Relaxed point defects in P4S3 (Pnma)

Each is one defect in a periodic cell, named by the atoms that it adds and removes. Nearby atoms may have rearranged, and its site needn't be the most stable one. Unless it was free, the lattice is the bulk crystal's, which may come from another functional.

One interstitial K atom (KP32S24, charge +1), loosely relaxed in r2SCAN+rVV10:
57
Lattice="0 -9.5666 0 -10.4354 0 0 0 0 -13.736" pbc="T T T"
P -10.378 -6.998 -13.666
S -8.815 -5.613 -13.486
S -7.115 -2.679 -13.327
P -5.088 -2.137 -13.344
S -9.314 -8.766 -13.198
S -5.301 -0.46 -12.05
S -4.329 -3.55 -11.975
K -2.381 -9.392 -11.882
S -0.863 -6.631 -11.79
P -7.967 -6.085 -11.62
P -8.351 -8.268 -11.409
P -7.581 -2.765 -11.278
P -9.717 -6.816 -10.424
P -5.646 -3.388 -10.35
P -6.237 -1.233 -10.348
P -4.256 -6.938 -10.114
P -0.501 -3.425 -10.078
P -0.258 -1.236 -10.077
P -2.126 -2.156 -9.221
P -2.678 -8.082 -8.958
S -5.917 -7.032 -8.859
P -2.715 -5.861 -8.898
S -9.829 -3.998 -8.407
S -9.52 -0.792 -8.431
S -3.673 -8.674 -7.227
S -1.713 -2.156 -7.171
S -3.684 -5.479 -7.103
P -10.052 -2.352 -7.108
P -5.043 -7.094 -6.932
P -5.38 -2.394 -6.834
S -6.785 -3.954 -6.577
S -8.624 -7.277 -6.46
P -0.285 -7.44 -6.383
S -6.634 -0.755 -6.418
S -0.699 -5.814 -5.117
S -0.473 -9.011 -4.98
S -4.399 -2.533 -4.977
P -7.621 -3.525 -4.712
P -7.525 -1.287 -4.606
P -8.089 -7.178 -4.434
P -5.961 -2.518 -3.593
P -9.845 -6.156 -3.501
P -0.819 -2.777 -3.496
P -9.674 -8.375 -3.414
P -4.693 -8.387 -3.371
P -4.656 -6.164 -3.446
P -2.393 -1.445 -2.638
P -2.985 -7.263 -2.455
P -2.489 -3.654 -2.288
S -9.675 -2.654 -2.127
S -5.897 -5.586 -1.862
S -5.942 -8.813 -1.744
S -1.452 -0.737 -0.925
P -5.638 -7.147 -0.479
S -3.529 -7.143 -0.421
S -1.654 -3.882 -0.388
P -0.22 -2.346 -0.295

One interstitial K atom (KP32S24, charge -1), loosely relaxed in r2SCAN+rVV10:
57
Lattice="0 -9.5666 0 -10.4354 0 0 0 0 -13.736" pbc="T T T"
P -4.917 -2.32 -13.28
S -7.02 -2.187 -13.27
P -0.281 -7.123 -13.211
K -6.68 -7.568 -13.051
S -9.243 -5.603 -12.832
S -9.521 -8.795 -12.613
S -1.887 -6.899 -11.991
S -4.647 -3.972 -11.995
S -4.486 -0.751 -11.924
P -7.484 -2.224 -11.221
P -8.43 -6.032 -10.84
P -8.597 -8.244 -10.695
P -5.835 -3.451 -10.345
P -5.718 -1.221 -10.284
P -4.536 -7.093 -10.203
P -0.647 -3.464 -10.088
P -0.793 -1.239 -10.067
P -9.853 -6.971 -9.581
P -2.813 -8.231 -9.324
P -2.794 -6.015 -9.27
P -2.381 -2.464 -9.099
S -6.015 -7.133 -8.731
S -9.796 -3.879 -8.479
S -10.014 -0.674 -8.454
S -3.587 -8.79 -7.419
S -3.59 -5.575 -7.327
S -1.854 -2.458 -7.064
P -10.2 -2.311 -7.15
P -4.876 -7.188 -6.961
P -5.418 -2.455 -6.807
S -6.755 -0.842 -6.56
S -8.648 -7.224 -6.472
S -6.761 -4.053 -6.505
P -0.324 -7.215 -6.432
S -0.618 -8.83 -5.088
S -0.589 -5.576 -5.12
S -4.488 -2.426 -4.915
P -7.695 -3.531 -4.714
P -7.688 -1.301 -4.748
P -8.19 -7.221 -4.415
P -3.284 -7.152 -3.975
P -5.156 -8.303 -3.707
P -5.18 -6.08 -3.575
P -6.109 -2.406 -3.602
P -9.855 -8.317 -3.451
P -9.843 -6.083 -3.467
P -0.542 -2.467 -3.367
P -2.225 -1.296 -2.499
P -2.271 -3.538 -2.448
S -2.319 -7.226 -2.111
S -9.547 -2.475 -1.848
S -5.045 -8.885 -1.687
S -5.097 -5.709 -1.498
P -3.929 -7.327 -0.767
S -1.534 -0.787 -0.594
S -1.606 -4.004 -0.526
P -0.293 -2.415 -0.091

One interstitial K atom (KP32S24, atomic moments summing to 0.5 μB), loosely relaxed in r2SCAN+rVV10:
57
Lattice="0 -9.5666 0 -10.4354 0 0 0 0 -13.736" pbc="T T T"
P -10.376 -7.182 -13.45
S -6.918 -2.176 -13.268
P -4.82 -2.356 -13.224
S -8.969 -5.648 -13.119
K -6.425 -7.681 -12.852
S -9.305 -8.866 -12.785
S -1.304 -6.903 -11.855
S -4.628 -3.978 -11.887
S -4.385 -0.784 -11.866
P -7.445 -2.17 -11.234
P -8.515 -6.004 -10.981
P -8.704 -8.186 -10.76
P -5.848 -3.41 -10.28
P -5.681 -1.184 -10.257
P -10.313 -6.887 -10.174
P -4.666 -7.099 -10.078
P -0.637 -3.43 -10.132
P -0.812 -1.209 -10.095
P -2.975 -8.224 -9.15
P -2.995 -5.994 -9.104
P -2.397 -2.464 -9.15
S -6.167 -7.141 -8.641
S -9.79 -3.848 -8.524
S -10.045 -0.655 -8.477
S -3.755 -8.78 -7.288
S -3.773 -5.556 -7.211
P -10.222 -2.3 -7.175
S -1.885 -2.465 -7.118
P -5.064 -7.183 -6.859
S -8.852 -7.215 -6.774
P -5.493 -2.447 -6.759
P -0.5 -7.185 -6.537
S -6.83 -0.838 -6.484
S -6.835 -4.044 -6.425
S -0.703 -8.807 -5.193
S -0.64 -5.557 -5.207
S -4.521 -2.417 -4.89
P -8.185 -7.228 -4.786
P -7.72 -1.297 -4.65
P -7.719 -3.52 -4.614
P -3.493 -7.093 -3.957
P -9.775 -8.314 -3.68
P -9.743 -6.093 -3.677
P -6.112 -2.394 -3.538
P -5.252 -8.315 -3.401
P -0.517 -2.549 -3.353
P -5.337 -6.092 -3.236
P -2.167 -1.319 -2.521
P -2.28 -3.558 -2.434
S -2.239 -7.178 -2.274
S -9.522 -2.568 -1.825
S -4.779 -8.926 -1.441
S -4.917 -5.733 -1.198
P -3.613 -7.325 -0.712
S -1.475 -0.795 -0.617
S -1.629 -4.004 -0.492
P -0.273 -2.444 -0.086
